Relaxed structures: R-3m Bi(0001) on P63/mmc Ta2GaC(0001)

4 cells of Bi(0001) on 9 of Ta2GaC(0001), with [11-20] along [11-20]; the film is strained by +2.7% and +2.7% in the plane and −3.6% along its normal. The learned potential PET-MAD placed the film on the substrate, for up to three pairs of terminations. DFT then relaxed up to 6 Å on each side of the interface, with the rest of the substrate held and the rest of the film rigid, and the same atoms of each slab alone.

The interface (Bi24C18Ga18Ta36), relaxed in r2SCAN+rVV10:
96
Lattice="9.2897 0 0 -4.6449 8.0451 0 0 0 38.4" pbc="T T F"
Ga 0.002 1.788 7.577
Ga 3.099 1.788 7.577
Ga 6.195 1.788 7.577
Ga -1.546 4.469 7.577
Ga 1.55 4.469 7.577
Ga 4.647 4.469 7.577
Ga -3.094 7.151 7.577
Ga 0.002 7.151 7.577
Ga 3.099 7.151 7.577
Ta 1.55 0.899 9.702
Ta 4.646 0.899 9.702
Ta 7.743 0.899 9.702
Ta 0.001 3.58 9.702
Ta 3.098 3.58 9.702
Ta 6.194 3.58 9.702
Ta -1.547 6.262 9.702
Ta 1.55 6.262 9.702
Ta 4.646 6.262 9.702
C 0.002 0.003 10.938
C 3.099 0.003 10.938
C 6.195 0.003 10.938
C -1.546 2.685 10.938
C 1.55 2.685 10.938
C 4.647 2.685 10.938
C -3.095 5.367 10.938
C 0.002 5.367 10.938
C 3.099 5.367 10.938
Ta 0 1.792 12.195
Ta 3.097 1.792 12.195
Ta 6.193 1.792 12.195
Ta -1.548 4.474 12.195
Ta 1.548 4.474 12.195
Ta 4.645 4.474 12.195
Ta -3.097 7.156 12.195
Ta 0 7.156 12.195
Ta 3.097 7.156 12.195
Ga 1.548 0.894 14.349
Ga 4.645 0.894 14.349
Ga 7.741 0.894 14.349
Ga 0 3.576 14.349
Ga 3.097 3.576 14.349
Ga 6.193 3.576 14.349
Ga -1.548 6.257 14.349
Ga 1.548 6.257 14.349
Ga 4.645 6.257 14.349
Ta -0.014 1.807 16.532
Ta 3.085 1.807 16.499
Ta 6.198 1.804 16.517
Ta -1.543 4.462 16.537
Ta 1.541 4.476 16.515
Ta 4.647 4.479 16.512
Ta -3.107 7.146 16.503
Ta 0.005 7.165 16.48
Ta 3.11 7.166 16.504
C 3.094 0.003 17.688
C 6.203 0.036 17.722
C 1.538 2.689 17.745
C 4.641 2.69 17.746
C -3.087 5.354 17.749
C -1.545 2.684 17.791
C 0.008 5.373 17.753
C 3.102 5.374 17.756
C -4.635 8.042 17.758
Ta 1.593 0.891 18.935
Ta 4.615 0.878 18.931
Ta 3.09 3.579 18.933
Ta -1.535 6.298 18.926
Ta 1.557 6.314 18.893
Ta 7.75 0.875 18.982
Ta 0.011 3.576 19.017
Ta 6.184 3.57 18.981
Ta 4.665 6.243 18.959
Bi 1.509 4.86 21.313
Bi 3.117 0.005 21.395
Bi 6.049 1.45 21.417
Bi 0.361 1.819 21.443
Bi -1.696 4.758 21.434
Bi 4.547 4.186 21.477
Bi 3.569 7.199 21.525
Bi 0.593 3.843 23.982
Bi 3.035 2.619 25.424
Bi 7.503 2.576 25.52
Bi 0.657 6.65 25.469
Bi 5.307 6.633 25.479
Bi 0.677 1.258 27.063
Bi 5.322 1.258 27.063
Bi -1.646 5.281 27.063
Bi 2.999 5.281 27.063
Bi 0.674 3.949 29.562
Bi 5.319 3.949 29.562
Bi -1.649 7.971 29.562
Bi 2.996 7.971 29.562
Bi 2.998 2.605 31.105
Bi 7.642 2.605 31.105
Bi 0.675 6.628 31.105
Bi 5.32 6.628 31.105

The strained slab of R-3m Bi(0001) alone (Bi24), relaxed in r2SCAN+rVV10:
24
Lattice="9.2897 0 0 -4.6449 8.0451 0 0 0 23.04" pbc="T T F"
Bi 0.762 1.352 6.728
Bi 5.407 1.353 6.728
Bi -1.56 5.375 6.729
Bi 3.085 5.375 6.728
Bi 3.093 0.007 8.309
Bi 7.738 0.007 8.309
Bi 0.772 4.029 8.309
Bi 5.416 4.029 8.31
Bi -1.546 2.68 10.718
Bi 3.099 2.68 10.719
Bi -3.868 6.703 10.718
Bi 0.777 6.703 10.718
Bi 0.785 1.334 12.272
Bi 5.43 1.334 12.272
Bi -1.537 5.357 12.272
Bi 3.108 5.357 12.272
Bi 3.105 0.003 14.771
Bi 7.75 0.003 14.771
Bi 0.783 4.025 14.771
Bi 5.428 4.025 14.771
Bi -1.538 2.682 16.313
Bi 3.106 2.682 16.313
Bi -3.861 6.704 16.313
Bi 0.784 6.704 16.313

The interface (Bi24C18Ga18Ta36), relaxed in r2SCAN+rVV10:
96
Lattice="9.2897 0 0 -4.6449 8.0451 0 0 0 38.4" pbc="T T F"
Ta 0.004 1.79 7.508
Ta 3.101 1.79 7.508
Ta 6.197 1.79 7.508
Ta -1.544 4.471 7.508
Ta 1.552 4.471 7.508
Ta 4.649 4.471 7.508
Ta -3.093 7.153 7.508
Ta 0.004 7.153 7.508
Ta 3.101 7.153 7.508
C 0.004 0.001 8.778
C 3.101 0.001 8.778
C 6.198 0.001 8.778
C -1.544 2.683 8.778
C 1.553 2.683 8.778
C 4.649 2.683 8.778
C -3.092 5.364 8.778
C 0.005 5.364 8.778
C 3.101 5.364 8.778
Ta 1.55 0.895 10.018
Ta 4.647 0.895 10.018
Ta 7.743 0.895 10.018
Ta 0.002 3.577 10.018
Ta 3.099 3.577 10.018
Ta 6.195 3.577 10.018
Ta -1.546 6.259 10.018
Ta 1.55 6.259 10.018
Ta 4.647 6.259 10.018
Ga 0 1.788 12.149
Ga 3.097 1.788 12.149
Ga 6.193 1.788 12.149
Ga -1.548 4.47 12.149
Ga 1.548 4.47 12.149
Ga 4.645 4.47 12.149
Ga -3.097 7.151 12.149
Ga 0 7.151 12.149
Ga 3.097 7.151 12.149
Ta 1.555 0.891 14.299
Ta 4.656 0.889 14.301
Ta 7.754 0.887 14.307
Ta 0.01 3.568 14.296
Ta 3.114 3.566 14.293
Ta 6.203 3.569 14.301
Ta -1.54 6.252 14.293
Ta 1.56 6.253 14.296
Ta 4.651 6.254 14.299
C 3.094 -0.001 15.534
C 6.195 0.001 15.532
C 9.287 0.001 15.543
C -1.548 2.68 15.532
C 1.548 2.677 15.527
C 4.656 2.675 15.533
C -3.097 5.365 15.534
C 0 5.364 15.529
C 3.1 5.365 15.527
Ta 3.094 1.794 16.749
Ta -1.554 4.468 16.743
Ta 1.547 4.47 16.734
Ta -3.116 7.162 16.744
Ta -0.001 7.156 16.743
Ta -0.004 1.802 16.773
Ta 6.195 1.787 16.776
Ta 4.638 4.468 16.75
Ta 3.082 7.148 16.772
Ga 4.641 0.926 18.904
Ga 1.573 1.075 18.919
Ga 0.03 3.606 18.93
Ga 3.104 3.569 18.912
Ga 6.163 3.562 18.904
Ga 4.494 6.143 18.92
Ga -1.435 6.19 18.893
Ga 1.535 6.213 18.93
Ga 7.819 0.849 18.978
Bi -3.13 7.166 20.929
Bi -1.654 3.688 21.326
Bi 0.621 7.628 21.325
Bi 3.054 3.595 21.716
Bi 7.994 0.745 21.767
Bi 0.689 4.963 23.143
Bi 3.043 0.928 23.187
Bi 5.359 4.939 23.187
Bi 0.768 2.279 25.195
Bi 5.366 2.257 25.205
Bi 3.049 6.229 25.195
Bi -1.57 6.262 25.301
Bi -1.605 3.601 26.821
Bi 3.04 3.601 26.821
Bi -3.928 7.624 26.821
Bi 0.717 7.624 26.821
Bi 3.03 0.921 29.32
Bi 7.675 0.921 29.32
Bi 0.708 4.944 29.32
Bi 5.353 4.944 29.32
Bi 0.711 2.262 30.862
Bi 5.356 2.262 30.862
Bi -1.612 6.285 30.862
Bi 3.033 6.285 30.862
